Relaxed point defects in PdGeS (Pca21)

Each is one defect in a periodic cell, named by the atoms that it adds and removes. Nearby atoms may have rearranged, and its site needn't be the most stable one. Unless it was free, the lattice is the bulk crystal's, which may come from another functional.

One Ge vacancy (Ge23Pd24S24), relaxed in r2SCAN+rVV10:
71
Lattice="5.8861 5.9447 -5.8503 -5.8861 -5.9447 -5.8503 -23.5444 -5.9447 0" pbc="T T T"
S -14.041 -3.791 -11.049
Ge -19.953 -6.755 -9.428
Ge -17.035 -5.169 -9.429
Ge -8.19 -0.806 -9.42
Ge -2.325 -0.78 -9.414
S 0.571 0.867 -9.33
Pd -23.558 -7.386 -8.777
Pd -20.673 -4.495 -8.784
Pd -14.758 -4.457 -8.78
Pd -8.83 -4.461 -8.76
Pd -11.801 -1.482 -8.776
Pd -5.909 -1.526 -8.76
S -21.271 -8.093 -8.122
S -18.428 -3.833 -8.134
S -12.47 -3.789 -8.12
S -15.41 -2.159 -8.123
S -9.51 -2.16 -8.122
S -3.626 -2.166 -8.113
S -6.558 -3.821 -8.029
Ge -12.409 -6.756 -6.522
Ge -24.215 -6.695 -6.48
Ge -18.303 -6.746 -6.498
Ge -21.273 -5.165 -6.466
Ge -15.37 -5.166 -6.497
Ge -9.459 -5.157 -6.457
Ge -18.304 -0.821 -6.491
Ge -12.414 -0.778 -6.495
Ge -6.535 -0.797 -6.486
Ge -9.475 0.789 -6.499
Ge -3.587 0.78 -6.512
Pd -23.523 -10.382 -5.863
Pd -14.686 -7.444 -5.857
Pd -17.648 -4.461 -5.864
Pd -11.749 -4.462 -5.857
Pd -14.688 -1.502 -5.858
Pd -5.87 1.492 -5.863
Pd -20.578 -7.439 -5.844
Pd -5.844 -4.495 -5.795
Pd -8.808 -1.492 -5.849
Pd -2.935 -1.503 -5.847
Pd 0.024 1.495 -5.816
Pd 2.963 4.439 -5.842
S -25.814 -9.739 -5.202
S -22.878 -8.092 -5.207
S -16.972 -8.101 -5.201
S -19.921 -3.793 -5.198
S -14.035 -3.805 -5.206
S -16.972 -2.167 -5.209
S -11.092 -2.152 -5.203
S -5.209 -2.144 -5.177
S -2.239 2.146 -5.24
S 0.671 3.771 -5.201
S -8.136 -3.781 -5.144
Ge -19.963 -6.728 -3.562
Ge -11.172 -5.2 -3.587
Ge -17.015 -5.131 -3.572
Ge -8.166 -0.783 -3.576
Ge -2.332 -0.814 -3.555
Ge -5.223 0.853 -3.59
Ge 0.66 0.756 -3.521
Pd -5.88 -1.445 -2.956
Pd -23.592 -7.467 -2.927
Pd -14.729 -4.457 -2.931
Pd -8.891 -4.463 -2.945
Pd -20.614 -4.442 -2.919
Pd -11.785 -1.509 -2.931
S -12.44 -3.8 -2.273
S -18.316 -3.698 -2.278
S -9.449 -2.178 -2.275
S -3.664 -2.176 -2.249
Ge -21.23 -5.169 -0.639
